Relaxed point defects in BeMg3Li2In2Te8 (C2)

Each is one defect in a periodic cell, named by the atoms that it adds and removes. Nearby atoms may have rearranged, and its site needn't be the most stable one. Unless it was free, the lattice is the bulk crystal's, which may come from another functional.

One Te vacancy (Be3In6Li6Mg9Te23, charge +2), loosely relaxed in r2SCAN+rVV10:
47
Lattice="4.4849 -6.2417 8.9848 -4.4849 -6.2417 -8.9848 8.9671 0 -8.96" pbc="T T T"
Mg 4.55 -5.802 -12.745
In 6.815 -9.308 -11.126
Li 6.794 -3.094 -11.147
Te 4.435 -7.829 -10.91
Te 6.496 -4.931 -9.103
Mg 0.066 -6.228 -8.978
Te 6.975 -11.079 -8.936
Be 4.447 -6.364 -8.927
Te 2.478 -4.837 -8.896
Te 4.487 -7.74 -6.88
In 2.206 -9.388 -6.828
Li 6.662 -9.395 -6.8
In 6.031 -3.599 -6.765
Li 2.152 -3.074 -6.822
Te 4.391 -1.474 -6.764
Te -0.069 -7.785 -6.738
Te 8.823 -7.821 -6.745
Te 2.308 -4.576 -4.558
Te 2.245 -10.874 -4.467
Te 6.725 -10.837 -4.495
Mg 8.992 -6.269 -4.507
Mg 0.1 -6.218 -4.499
Te -2.113 -4.576 -4.482
Te 11.168 -4.588 -4.478
Mg 4.492 -12.455 -4.435
Mg 4.426 -6.366 -4.405
Te 6.7 -4.71 -4.389
Te 9.058 -7.846 -2.266
Li 2.304 -9.405 -2.195
Te 0.141 -7.779 -2.242
Li 6.711 -3.178 -2.15
In 2.339 -3.098 -2.197
Te 4.619 -1.551 -2.227
In 6.715 -9.339 -2.106
Te 0.013 -1.468 -2.095
Te 4.439 -7.732 -1.968
Be 0.076 -12.115 -0.586
Mg 9.005 -6.208 -0.098
Te 2.122 -11.075 -0.031
Be 4.476 -6.253 0.018
Mg 0.043 -6.227 0.009
Te 6.542 -4.868 -0.042
Te 2.435 -4.808 0.015
Te 4.454 -7.684 2.033
In 2.172 -9.301 2.146
Li 2.408 -3.248 2.188
Mg 4.465 -6.233 4.438

One Te vacancy (Be3In6Li6Mg9Te23, charge -2), relaxed in r2SCAN+rVV10:
47
Lattice="4.4849 -6.2417 8.9848 -4.4849 -6.2417 -8.9848 8.9671 0 -8.96" pbc="T T T"
Mg 0.11 -6.191 -13.387
Mg 4.695 -6.198 -13.424
Li 6.862 -3.127 -11.167
In 6.754 -9.298 -11.103
Te 4.434 -7.674 -11.012
Mg -0.016 -6.283 -8.953
Te 6.553 -4.859 -8.993
Te 6.863 -11.028 -8.861
Be 4.467 -6.278 -8.928
Te 2.425 -4.823 -8.733
In 2.195 -9.384 -6.884
Te 4.499 -7.761 -6.941
Te 8.95 -1.466 -6.865
Li 6.733 -9.331 -6.717
Te -0.112 -7.855 -6.69
Te 8.948 -7.763 -6.712
In 6.672 -3.16 -6.739
Te 4.361 -1.591 -6.65
Li 2.171 -3.261 -6.369
Mg 0.776 -6.15 -4.578
Te 2.274 -10.879 -4.494
Mg 3.805 -6.243 -4.54
Te 6.414 -4.773 -4.453
Te -1.862 -4.703 -4.477
Te 11.082 -4.582 -4.5
Te 6.867 -10.826 -4.432
Mg 8.817 -6.2 -4.418
In 2.213 -3.205 -3.051
Te 0.092 -7.759 -2.316
Li 2.247 -9.4 -2.163
Te 9.071 -7.839 -2.201
Li 6.724 -3.144 -2.243
Te 4.578 -1.545 -2.211
In 6.734 -9.369 -2.014
Te 4.456 -7.739 -2.046
Te -0.02 -1.371 -1.975
Te 2.479 -4.754 -0.302
Te 6.534 -4.885 -0.089
Te 2.026 -11.08 0.02
Be 4.415 -6.261 -0.039
Mg 0.124 -6.19 -0.048
Mg 8.963 -6.26 0.059
Be 13.379 -6.246 0.061
Li 2.181 -3.228 1.986
Te 4.52 -7.651 2.099
In 2.286 -9.354 2.229
Mg 4.412 -6.208 4.599

One Te vacancy (Be3In6Li6Mg9Te23, charge +1, atomic moments summing to 0.5 μB), relaxed in r2SCAN+rVV10:
47
Lattice="4.4849 -6.2417 8.9848 -4.4849 -6.2417 -8.9848 8.9671 0 -8.96" pbc="T T T"
Mg 4.579 -5.708 -12.562
In 6.775 -9.337 -11.126
Li 6.791 -3.113 -11.114
Te 4.399 -7.856 -10.885
Te 6.443 -4.943 -9.113
Mg 0.032 -6.267 -8.971
Mg 8.915 -6.225 -9.015
Te 6.945 -11.094 -8.921
Be 4.426 -6.364 -8.893
Te 2.422 -4.854 -8.885
Te 4.456 -7.769 -6.87
In 6.888 -3.158 -6.903
In 2.178 -9.414 -6.825
Li 6.69 -9.395 -6.773
Li 2.245 -3.069 -6.816
Te 4.53 -1.587 -6.757
Te -0.129 -7.842 -6.734
Te 8.832 -7.776 -6.741
Te 2.248 -4.589 -4.556
Te 2.26 -10.92 -4.475
Te 6.743 -10.84 -4.456
Mg 0.059 -6.254 -4.501
Mg 4.46 -6.268 -4.476
Te 6.7 -4.66 -4.496
Te 11.148 -4.626 -4.473
Te -2.109 -4.549 -4.483
Mg 4.525 -0.021 -4.515
Mg 8.91 -6.252 -4.444
Te 0.129 -7.847 -2.263
Li 2.315 -9.432 -2.209
Te 9.039 -7.858 -2.219
Li 6.692 -3.248 -2.222
In 2.329 -3.113 -2.195
Te 4.606 -1.559 -2.242
In 6.671 -9.323 -2.079
Te 0.002 -1.468 -2.093
Te 4.412 -7.688 -2.018
Be 0.047 -12.127 -0.564
Te 6.506 -4.876 -0.05
Te 2.101 -11.082 -0.023
Be 4.436 -6.252 0.007
Mg 8.955 -6.256 0.001
Te 2.376 -4.819 0.027
Te 4.47 -7.702 2.011
In 2.156 -9.284 2.145
Li 2.229 -3.221 2.197
Mg 4.456 -6.248 4.425

One Te vacancy (Be3In6Li6Mg9Te23, charge -1, atomic moments summing to 0.4 μB), relaxed in r2SCAN+rVV10:
47
Lattice="4.4849 -6.2417 8.9848 -4.4849 -6.2417 -8.9848 8.9671 0 -8.96" pbc="T T T"
Mg 0.044 -6.254 -13.39
Mg 4.638 -6.21 -13.439
Li 6.818 -3.117 -11.161
In 6.797 -9.295 -11.143
Te 4.478 -7.685 -11.013
Mg -0.052 -6.356 -9.026
Be 4.478 -6.262 -8.955
Te 6.553 -4.856 -9.007
Be 8.93 -0.034 -8.974
Te 6.906 -11.026 -8.917
Te 2.388 -4.873 -8.889
Te 4.487 -7.702 -6.92
Te 8.954 -1.45 -6.894
In 2.202 -9.36 -6.832
In 6.691 -3.147 -6.775
Li 6.689 -9.361 -6.744
Te 8.917 -7.818 -6.677
Li 2.171 -3.178 -6.712
Te 4.375 -1.587 -6.7
Te -0.018 -7.706 -6.612
Te 2.262 -10.881 -4.472
Te 6.791 -10.875 -4.462
Mg 4.065 -6.241 -4.483
Te -1.948 -4.685 -4.463
Te 11.138 -4.567 -4.521
Mg 8.875 -6.187 -4.438
Mg 0.646 -6.004 -4.425
Te 6.509 -4.709 -4.445
In 2.102 -3.498 -2.813
Te 0.147 -7.738 -2.25
Te 4.411 -1.698 -2.271
Li 2.279 -9.407 -2.165
Te 9.058 -7.813 -2.208
Li 6.715 -3.091 -2.209
In 6.737 -9.348 -2.105
Te 4.453 -7.703 -2.019
Te -0.003 -1.45 -2.022
Te 2.473 -4.772 -0.091
Te 6.525 -4.839 -0.054
Te 2.037 -11.101 -0.014
Mg 0.097 -6.202 0.044
Be 4.435 -6.249 0.018
Mg 8.965 -6.211 0.036
Te 4.508 -7.685 2.099
Li 2.252 -3.088 2.086
In 2.262 -9.385 2.201
Mg 4.429 -6.235 4.582

One Li vacancy (Be3In6Li5Mg9Te24, charge -1), relaxed in r2SCAN+rVV10:
47
Lattice="4.4849 -6.2417 8.9848 -4.4849 -6.2417 -8.9848 8.9671 0 -8.96" pbc="T T T"
Mg 4.504 -6.298 -13.511
In 6.78 -9.403 -11.159
Li 6.784 -3.132 -11.141
Te 4.504 -7.706 -11.02
Be 4.488 -6.267 -8.977
Te 6.537 -4.838 -9.008
Te 6.924 -11.081 -8.907
Mg -0.014 -6.269 -8.908
Te 2.426 -4.846 -8.916
Be 8.959 -0.051 -8.923
Te 4.46 -7.7 -6.932
Te 9.068 -1.519 -6.942
Li 6.663 -9.366 -6.788
In 2.132 -9.317 -6.819
Li 2.184 -3.132 -6.781
In 6.76 -3.079 -6.819
Te -0.247 -7.925 -6.744
Te 8.875 -7.798 -6.714
Te 4.407 -1.576 -6.726
Mg 0.005 -6.283 -4.558
Mg 4.476 -12.461 -4.477
Te 2.242 -10.853 -4.465
Te 6.737 -10.87 -4.503
Mg 4.488 -6.24 -4.486
Mg 9.038 -6.166 -4.481
Te -2.221 -4.628 -4.467
Te 2.225 -4.621 -4.489
Te 6.745 -4.613 -4.462
Li 2.28 -9.371 -2.174
Te 0.089 -7.783 -2.232
Te 9.064 -7.786 -2.232
Li 6.778 -3.123 -2.169
Te 4.563 -1.556 -2.223
In 6.762 -9.358 -2.142
In 2.276 -3.158 -2.079
Te 4.48 -7.697 -2.033
Te 0.005 -1.453 -2.046
Te 2.044 -11.084 -0.043
Mg 0.051 -6.185 0.008
Be 4.439 -6.238 0.006
Mg 8.964 -6.209 0.027
Te 6.526 -4.835 -0.036
Te 2.451 -4.781 0.168
Te 4.48 -7.691 2.054
In 2.207 -9.361 2.162
Te 2.245 -4.499 4.356
Mg 4.426 -6.205 4.505

One Mg vacancy (Be3In6Li6Mg8Te24, charge -2), loosely relaxed in r2SCAN+rVV10:
47
Lattice="4.4849 -6.2417 8.9848 -4.4849 -6.2417 -8.9848 8.9671 0 -8.96" pbc="T T T"
Mg 4.483 -6.266 -13.458
In 6.8 -9.443 -11.21
Li 6.616 -3.029 -11.164
Te 4.509 -7.737 -11.017
Te 6.51 -4.805 -9.051
Be 4.501 -6.278 -8.983
Mg -0.001 -6.233 -8.977
Te 6.941 -11.054 -8.881
Mg 8.915 -6.285 -8.872
Te 2.439 -4.851 -8.925
Be 8.95 -0.042 -8.949
Te 4.512 -7.7 -6.92
Te 8.955 -1.494 -6.915
In 2.246 -9.365 -6.844
Li 6.833 -9.283 -6.773
Li 2.197 -3.123 -6.797
Te 4.404 -1.544 -6.766
Te -0.099 -7.847 -6.729
In 6.661 -3.195 -6.722
Te 8.949 -7.619 -6.519
Mg 4.49 -12.45 -4.501
Te 2.216 -10.866 -4.47
Te 6.729 -10.839 -4.473
Mg 0.001 -6.217 -4.487
Mg 4.598 -6.192 -4.458
Te 6.926 -4.779 -4.526
Te -2.237 -4.609 -4.49
Te 2.269 -4.625 -4.505
Te 10.996 -4.799 -4.403
Te 8.998 -7.588 -2.465
Li 6.803 -3.224 -2.305
Te 4.592 -1.584 -2.251
Li 2.294 -9.368 -2.175
Te 0.09 -7.79 -2.224
In 6.897 -9.272 -2.11
In 2.26 -3.125 -2.126
Te -0.016 -1.465 -2.054
Te 4.496 -7.718 -2.034
Mg 9.02 -6.28 -0.095
Te 6.548 -4.848 -0.056
Te 2.043 -11.094 -0.042
Be 4.481 -6.274 0.003
Te 2.417 -4.852 0.07
Te 4.484 -7.71 2.042
In 2.101 -9.285 2.128
Li 2.166 -3.24 2.326
Mg 4.373 -6.194 4.471

One Mg vacancy (Be3In6Li6Mg8Te24, charge -1, atomic moments summing to 0.6 μB), loosely relaxed in r2SCAN+rVV10:
47
Lattice="4.4849 -6.2417 8.9848 -4.4849 -6.2417 -8.9848 8.9671 0 -8.96" pbc="T T T"
Mg 4.488 -6.248 -13.451
Te 6.723 -4.56 -13.424
In 6.804 -9.441 -11.193
Li 6.618 -2.959 -11.174
Te 4.521 -7.728 -11.024
Te 6.504 -4.795 -9.103
Be 4.489 -6.272 -8.995
Mg -0.004 -6.232 -8.981
Te 6.941 -11.063 -8.876
Mg 8.929 -6.244 -8.943
Te 2.437 -4.846 -8.927
Be 8.965 -0.022 -8.932
Te 4.502 -7.709 -6.946
Te 8.996 -1.488 -6.902
In 2.231 -9.371 -6.836
Li 6.776 -9.304 -6.763
In 6.753 -3.217 -6.794
Li 2.192 -3.135 -6.794
Te -0.103 -7.843 -6.734
Te 4.448 -1.619 -6.736
Te 8.859 -7.59 -6.58
Mg 4.504 -12.47 -4.499
Te 2.235 -10.88 -4.472
Te 6.726 -10.84 -4.477
Mg 4.548 -6.297 -4.469
Mg -0.002 -6.201 -4.497
Te 6.921 -4.829 -4.512
Te 2.288 -4.628 -4.503
Te 10.969 -4.794 -4.403
Te 8.907 -7.529 -2.517
Te 4.617 -1.614 -2.253
Li 2.285 -9.389 -2.174
Te 0.098 -7.801 -2.249
Li 6.87 -3.237 -2.224
In 6.853 -9.292 -2.113
In 2.263 -3.119 -2.13
Te 4.469 -7.732 -2.018
Te -0.007 -1.433 -2.042
Mg 9.046 -6.321 -0.061
Te 2.039 -11.058 -0.003
Be 4.482 -6.272 0
Te 6.569 -4.886 -0.033
Te 2.426 -4.84 0.068
Te 4.478 -7.684 2.058
In 2.107 -9.234 2.178
Li 2.185 -3.247 2.324
Mg 4.376 -6.166 4.487

One Be vacancy (Be2In6Li6Mg9Te24, charge -2), loosely relaxed in r2SCAN+rVV10:
47
Lattice="4.4849 -6.2417 8.9848 -4.4849 -6.2417 -8.9848 8.9671 0 -8.96" pbc="T T T"
Mg 4.495 -6.291 -13.506
Te 6.721 -4.592 -13.431
Li 6.86 -3.105 -11.149
In 6.682 -9.387 -11.041
Te 4.46 -7.636 -11.016
Mg -0.03 -6.158 -9.01
Be 4.499 -6.233 -8.971
Mg 8.963 -6.226 -8.961
Te 6.543 -4.81 -8.966
Te 6.882 -11.094 -8.928
Te 2.442 -4.825 -8.923
Li 6.683 -9.384 -6.866
Te 4.492 -7.7 -6.945
Te 8.938 -1.447 -6.886
In 2.198 -9.35 -6.806
Te -0.103 -7.806 -6.769
Li 2.183 -3.115 -6.797
Te 8.934 -7.826 -6.722
In 6.78 -3.098 -6.716
Te 4.404 -1.589 -6.717
Te 2.245 -4.687 -4.565
Mg 4.49 -12.462 -4.485
Te 6.728 -10.833 -4.52
Mg 4.487 -6.304 -4.482
Mg -0.046 -6.241 -4.49
Mg 9.019 -6.238 -4.475
Te 2.249 -10.843 -4.447
Te 6.729 -4.686 -4.397
In 6.786 -9.351 -2.154
Te 0.047 -7.823 -2.24
Te 9.081 -7.793 -2.191
In 2.221 -3.102 -2.248
Li 6.794 -3.111 -2.169
Te 4.579 -1.578 -2.246
Li 2.28 -9.406 -2.088
Te 0.051 -1.462 -2.096
Te 4.477 -7.717 -2.026
Te 2.061 -11.104 -0.007
Be 4.46 -6.239 -0.003
Te 2.421 -4.815 0.004
Te 6.51 -4.818 -0.043
Mg 8.978 -6.155 0.053
Te 4.518 -7.638 2.042
In 2.299 -9.389 2.084
Li 2.116 -3.109 2.19
Mg 4.483 -6.297 4.534
Te 2.257 -4.594 4.477

One Be vacancy (Be2In6Li6Mg9Te24, charge -1, atomic moments summing to 0.6 μB), relaxed in r2SCAN+rVV10:
47
Lattice="4.4849 -6.2417 8.9848 -4.4849 -6.2417 -8.9848 8.9671 0 -8.96" pbc="T T T"
Mg 4.508 -6.287 -13.462
Te 6.734 -4.599 -13.414
In 6.746 -9.404 -11.081
Li 6.841 -3.121 -11.126
Te 4.49 -7.687 -10.989
Be 4.512 -6.252 -8.961
Mg -0.024 -6.133 -9.012
Te 6.545 -4.819 -8.961
Te 6.869 -11.109 -8.887
Te 2.461 -4.837 -8.925
Te 4.49 -7.723 -6.942
Te 8.891 -1.401 -6.904
Li 6.722 -9.371 -6.794
In 2.18 -9.347 -6.814
Te -0.116 -7.782 -6.777
Li 2.166 -3.128 -6.803
Te 8.946 -7.825 -6.725
In 6.724 -3.104 -6.719
Te 4.37 -1.59 -6.708
Te 2.244 -4.667 -4.556
Mg 4.48 -12.448 -4.489
Te 6.736 -10.851 -4.5
Mg 4.484 -6.3 -4.479
Mg -0.03 -6.242 -4.486
Mg 9.005 -6.24 -4.477
Te 2.242 -10.824 -4.45
Te 6.727 -4.674 -4.398
Te 0.086 -7.829 -2.231
Te 9.09 -7.801 -2.203
In 2.246 -3.078 -2.235
Li 6.792 -3.112 -2.17
Te 4.588 -1.551 -2.244
Li 2.31 -9.416 -2.09
In 6.79 -9.354 -2.142
Te 0.017 -1.445 -2.141
Te 4.488 -7.718 -2.027
Te 2.026 -11.12 -0.007
Mg 0.002 -6.222 0.001
Be 4.464 -6.243 -0.011
Mg 8.942 -6.208 0.047
Te 2.423 -4.805 -0.002
Te 6.509 -4.813 -0.047
Te 4.515 -7.653 2.024
In 2.301 -9.406 2.103
Li 2.126 -3.087 2.143
Te 2.237 -4.579 4.442
Mg 4.484 -6.264 4.478

One In vacancy (Be3In5Li6Mg9Te24, charge -3), relaxed in r2SCAN+rVV10:
47
Lattice="4.4849 -6.2417 8.9848 -4.4849 -6.2417 -8.9848 8.9671 0 -8.96" pbc="T T T"
Mg 4.656 -6.14 -13.466
Li 6.751 -3.254 -11.283
In 6.791 -9.365 -11.102
Te 4.502 -7.68 -11.024
Be 4.468 -6.254 -8.964
Mg -0.19 -6.161 -8.982
Te 6.517 -4.83 -9.02
Te 6.923 -11.097 -8.908
Te 2.383 -4.869 -8.92
Mg 8.931 -6.325 -8.796
Te 4.514 -7.702 -6.919
Te 8.973 -1.448 -6.941
In 2.212 -9.343 -6.785
Li 6.842 -9.266 -6.781
Li 2.056 -3.078 -6.795
In 6.72 -3.102 -6.814
Te 9.118 -7.932 -6.7
Te -0.073 -7.783 -6.713
Te 4.368 -1.587 -6.73
Te -2.218 -4.491 -4.662
Mg 8.936 -6.305 -4.619
Mg 4.464 -12.456 -4.48
Te 6.732 -10.88 -4.505
Mg 4.489 -6.251 -4.461
Te 2.217 -4.66 -4.515
Te 11.191 -4.637 -4.463
Te 2.234 -10.827 -4.412
Mg -0.163 -6.152 -4.423
Te 6.737 -4.596 -4.429
Te 0.105 -7.786 -2.21
Te 9.055 -7.789 -2.233
In 2.235 -3.145 -2.151
Li 6.789 -3.077 -2.17
Te 4.547 -1.566 -2.227
In 6.767 -9.37 -2.141
Te -0.046 -1.5 -2.121
Li 2.28 -9.441 -2.007
Te 4.501 -7.696 -2.021
Be 0.107 -0.016 -0.109
Mg 8.968 -6.209 0.015
Te 2.427 -4.858 0.047
Te 6.561 -4.774 -0.049
Te 1.976 -11.041 0.106
Be 4.546 -6.284 0.116
Te 4.392 -7.727 2.003
Li 2.204 -3.143 2.191
Mg 4.496 -6.327 4.339

One In vacancy (Be3In5Li6Mg9Te24, charge -2, atomic moments summing to 0.6 μB), relaxed in r2SCAN+rVV10:
47
Lattice="4.4849 -6.2417 8.9848 -4.4849 -6.2417 -8.9848 8.9671 0 -8.96" pbc="T T T"
Mg 4.592 -6.181 -13.473
Li 6.767 -3.264 -11.315
In 6.776 -9.351 -11.091
Te 4.487 -7.68 -11.02
Be 4.474 -6.26 -8.963
Mg -0.144 -6.178 -8.971
Te 6.545 -4.865 -9.027
Te 6.919 -11.089 -8.898
Te 2.396 -4.86 -8.91
Mg 9.004 -6.297 -8.83
Te 4.543 -7.704 -6.92
Te 8.933 -1.471 -6.936
In 2.246 -9.357 -6.775
Li 6.887 -9.294 -6.777
Li 2 -3.081 -6.801
In 6.68 -3.13 -6.819
Te 9.218 -7.918 -6.689
Te -0.049 -7.801 -6.721
Te 4.334 -1.604 -6.726
Te -2.264 -4.517 -4.762
Mg 8.983 -6.29 -4.562
Mg 4.471 -12.459 -4.489
Te 6.726 -10.863 -4.506
Mg 4.469 -6.256 -4.464
Mg -0.141 -6.151 -4.474
Te 2.209 -4.632 -4.52
Te 11.195 -4.599 -4.461
Te 2.24 -10.838 -4.394
Te 6.738 -4.637 -4.449
Te 0.091 -7.768 -2.227
Te 9.074 -7.819 -2.223
In 2.245 -3.105 -2.166
Li 6.786 -3.105 -2.178
Te 4.566 -1.554 -2.231
In 6.761 -9.368 -2.133
Te -0.046 -1.477 -2.109
Li 2.277 -9.415 -1.989
Te 4.494 -7.691 -2.015
Be 0.062 -0.034 -0.058
Mg 8.972 -6.227 0.022
Te 2.443 -4.808 0.038
Te 6.563 -4.796 -0.036
Be 4.521 -6.255 0.092
Te 1.98 -11.074 0.155
Te 4.289 -7.693 2.006
Li 2.199 -3.118 2.191
Mg 4.48 -6.287 4.369

One interstitial Te atom (Be3In6Li6Mg9Te25, charge -2), loosely relaxed in r2SCAN+rVV10:
49
Lattice="4.4849 -6.2417 8.9848 -4.4849 -6.2417 -8.9848 8.9671 0 -8.96" pbc="T T T"
Mg 4.434 -6.343 -13.533
Te 6.617 -4.797 -13.348
Li 6.716 -3.216 -11.227
In 6.758 -9.286 -11.054
Te 4.49 -7.652 -10.998
Te 6.835 -11.149 -8.969
Be 4.51 -6.227 -8.994
Mg -0.151 -6.103 -8.967
Te 2.441 -4.878 -9.022
Te 6.553 -4.817 -9.04
Mg 9.006 -6.263 -8.732
Te 8.948 -1.488 -7.032
Te 4.463 -7.659 -6.936
Li 2.051 -3.281 -6.857
Li 6.451 -9.566 -6.817
In 2.19 -9.321 -6.825
In -0.891 -3.992 -6.836
In 6.681 -3.105 -6.849
Te 4.344 -1.62 -6.774
Te -0.093 -7.767 -6.73
Te 8.391 -7.803 -6.572
Te 6.632 -10.97 -4.524
Mg 4.482 -6.217 -4.489
Mg 8.901 -6.144 -4.492
Te 2.186 -4.654 -4.49
Te 11.117 -4.448 -4.455
Te 2.179 -10.69 -4.385
Mg -0.086 -6.287 -4.351
Te 6.665 -4.488 -4.421
Te 9.053 -7.796 -2.271
Li 6.739 -2.844 -2.32
Te 4.479 -1.457 -2.257
In 6.772 -9.376 -2.22
In 2.232 -3.078 -2.175
Te -0.122 -1.521 -2.212
Te 0.133 -7.797 -2.064
Li 2.35 -9.323 -2.018
Te 4.544 -7.64 -2.034
Te 6.673 -4.518 -0.266
Te 1.833 -11.156 -0.134
Be 4.716 -6.006 -0.126
Mg 8.873 -6.229 -0.026
Te 2.483 -4.795 0.003
Te 5.252 -7.131 1.934
Li 2.207 -3.094 2.131
Te 2.374 -7.657 2.369
Mg 4.348 -6.169 4.388
Mg 8.782 -6.202 4.442
Be 4.399 -6.348 8.813

One interstitial Te atom (Be3In6Li6Mg9Te25, charge -1, atomic moments summing to 0.6 μB), loosely relaxed in r2SCAN+rVV10:
49
Lattice="4.4849 -6.2417 8.9848 -4.4849 -6.2417 -8.9848 8.9671 0 -8.96" pbc="T T T"
Mg 4.449 -6.349 -13.525
Te 6.727 -4.875 -13.28
Li 6.753 -3.124 -11.254
In 6.798 -9.273 -11.04
Te 4.512 -7.648 -10.989
Te 6.507 -4.746 -9.084
Te 6.9 -11.139 -8.956
Mg -0.064 -6.225 -9.035
Be 4.487 -6.198 -8.992
Te 2.404 -4.845 -8.989
Mg 8.963 -6.186 -8.764
Te 4.441 -7.654 -6.955
Te 8.982 -1.484 -7.017
In 2.186 -9.327 -6.854
In 6.683 -3.075 -6.862
Li 6.409 -9.604 -6.809
In -1.227 -3.868 -6.793
Li 2.228 -3.25 -6.819
Te 4.369 -1.561 -6.791
Te -0.092 -7.765 -6.737
Te 8.134 -7.631 -6.581
Te 6.681 -10.949 -4.504
Mg 4.517 -6.189 -4.518
Mg 8.889 -6.068 -4.471
Te 2.188 -4.662 -4.516
Te 2.186 -10.738 -4.444
Te 6.66 -4.414 -4.413
Te 11.154 -4.439 -4.442
Mg 0.023 -6.39 -4.322
Te 9.064 -7.776 -2.309
Te 4.52 -1.516 -2.315
In 6.779 -9.348 -2.206
In 2.253 -3.094 -2.198
Li 6.78 -2.895 -2.231
Te -0.056 -1.477 -2.184
Li 2.404 -9.357 -2.1
Te 4.54 -7.639 -2.076
Te 0.193 -7.836 -2.002
Te 1.977 -11.187 -0.161
Te 6.624 -4.629 -0.212
Mg 8.928 -6.217 -0.058
Be 4.646 -6.108 -0.1
Be -0.034 -0.095 -0.117
Te 2.478 -4.787 -0.007
Te 5.069 -7.372 1.943
Li 2.22 -3.113 2.137
Te 2.012 -7.636 2.383
Mg 4.375 -6.182 4.384
Mg 8.838 -6.188 4.436

One interstitial Mg atom (Be3In6Li6Mg10Te24, charge +1, atomic moments summing to 0.6 μB), relaxed in r2SCAN+rVV10:
49
Lattice="4.4849 -6.2417 8.9848 -4.4849 -6.2417 -8.9848 8.9671 0 -8.96" pbc="T T T"
Mg 4.462 -6.535 -13.485
In 6.782 -9.357 -11.087
Li 6.873 -3.164 -11.137
Te 4.481 -7.768 -10.962
Mg 0.029 -6.258 -8.961
Te 6.484 -4.878 -9.047
Be 8.948 -0.045 -8.99
Te 6.936 -11.093 -8.912
Be 4.472 -6.349 -8.901
Te 2.458 -4.974 -8.752
Te 8.961 -1.525 -7.004
Te 4.537 -7.757 -6.864
In 6.66 -3.131 -6.869
Li 6.653 -9.466 -6.791
In 2.224 -9.354 -6.832
Li 2.143 -3.126 -6.833
Te 4.355 -1.595 -6.823
Te -0.076 -7.796 -6.693
Te 8.923 -7.812 -6.689
Te -2.274 -4.693 -4.559
Te 6.757 -11.029 -4.506
Te 2.274 -10.844 -4.47
Mg 4.415 -6.205 -4.482
Mg 9.039 -5.992 -4.492
Te 6.696 -4.591 -4.494
Te 2.197 -4.512 -4.519
Mg 8.889 -9.363 -4.378
Mg 0.115 -6.276 -4.423
Te 9.225 -7.671 -2.284
Te 4.602 -1.548 -2.252
Li 2.305 -9.375 -2.191
Te 0.116 -7.809 -2.158
Li 6.764 -3.142 -2.197
In 2.3 -3.085 -2.126
Te 0.011 -1.453 -2.069
Te 4.279 -7.542 -2.031
In 6.607 -9.31 -1.919
Te 2.052 -11.135 -0.119
Te 6.483 -4.814 -0.064
Be 4.392 -6.19 -0.014
Mg -0.012 -6.117 -0.021
Mg 8.941 -6.127 0.028
Te 2.395 -4.741 0.127
In 2.338 -9.376 1.994
Te 4.504 -7.641 2.017
Li 2.208 -3.048 2.197
Mg 8.89 -6.31 4.433
Te 2.337 -4.501 4.437
Mg 4.509 -6.234 4.497

One interstitial Be atom (Be4In6Li6Mg9Te24, charge +1, atomic moments summing to 0.6 μB), relaxed in r2SCAN+rVV10:
49
Lattice="4.4849 -6.2417 8.9848 -4.4849 -6.2417 -8.9848 8.9671 0 -8.96" pbc="T T T"
Mg 4.481 -6.196 -13.428
Te 6.711 -4.589 -13.407
In 6.751 -9.336 -11.092
Li 6.817 -3.155 -11.134
Te 4.456 -7.693 -11.007
Mg -0.04 -6.265 -9.015
Be 4.346 -6.273 -8.988
Te 6.907 -11.072 -8.908
Te 6.493 -4.868 -8.863
Te 2.369 -4.832 -8.919
Te 4.497 -7.647 -6.904
Te 9.009 -1.384 -6.917
In 2.118 -9.425 -6.828
Li 6.584 -9.411 -6.797
Li 2.119 -3.124 -6.817
In 6.653 -2.828 -6.845
Te -0.126 -7.8 -6.744
Te 8.671 -7.72 -6.708
Be 6.68 -6.2 -6.717
Te 4.278 -1.498 -6.725
Te 6.664 -4.706 -4.668
Te 6.693 -10.845 -4.512
Mg -0.056 -6.216 -4.496
Te 2.159 -4.569 -4.525
Te 11.179 -4.568 -4.484
Mg 4.438 -12.421 -4.447
Te 2.22 -10.813 -4.409
Mg 4.3 -6.27 -4.405
Mg 9.03 -6.245 -4.393
Te 4.595 -1.605 -2.275
In 6.734 -9.365 -2.151
Te 9.072 -7.852 -2.178
Te 0.078 -7.784 -2.235
In 2.25 -3.09 -2.155
Li 6.79 -3.149 -2.239
Li 2.271 -9.352 -2.14
Te 4.462 -7.705 -2.008
Te -0.036 -1.449 -2.03
Te 2.046 -11.102 -0.088
Te 6.522 -4.814 -0.132
Be 0.001 -12.467 -0.026
Mg 0.079 -6.199 -0.029
Be 4.505 -6.234 0
Mg 8.944 -6.178 -0.002
Te 2.461 -4.803 0.054
In 2.247 -9.309 2.119
Te 4.545 -7.587 2.061
Li 2.168 -3.127 2.175
Mg 4.468 -6.215 4.52
